Relaxed crystal structures

Y4As3 (R-3m), relaxed in rev-vdW-DF2:
{"group": "R-3m", "cell": {"a": 4.074, "c": 38.432}, "sites": [["Y", "6c", 0, 0, 0.1273], ["Y", "6c", 0, 0, 0.3756], ["As", "3a", 0, 0, 0], ["As", "6c", 0, 0, 0.2461]]}

SrCu4As2 (R-3m), relaxed in rev-vdW-DF2:
{"group": "R-3m", "cell": {"a": 4.182, "c": 23.492}, "sites": [["Sr", "3a", 0, 0, 0], ["Cu", "6c", 0, 0, 0.1448], ["Cu", "6c", 0, 0, 0.44], ["As", "6c", 0, 0, 0.2488]]}

Pb4As3 (R-3m), relaxed in rev-vdW-DF2:
{"group": "R-3m", "cell": {"a": 4.246, "c": 38.71}, "sites": [["Pb", "6c", 0, 0, 0.1325], ["Pb", "6c", 0, 0, 0.2901], ["As", "3a", 0, 0, 0], ["As", "6c", 0, 0, 0.4282]]}

Pb2Sn2As3 (R-3m), relaxed in rev-vdW-DF2:
{"group": "R-3m", "cell": {"a": 4.182, "c": 37.746}, "sites": [["Sn", "6c", 0, 0, 0.1359], ["Pb", "6c", 0, 0, 0.2888], ["As", "3a", 0, 0, 0], ["As", "6c", 0, 0, 0.4334]]}

BaCu4As2 (R-3m), relaxed in rev-vdW-DF2:
{"group": "R-3m", "cell": {"a": 4.207, "c": 24.593}, "sites": [["Ba", "3a", 0, 0, 0], ["Cu", "6c", 0, 0, 0.1447], ["Cu", "6c", 0, 0, 0.443], ["As", "6c", 0, 0, 0.2442]]}
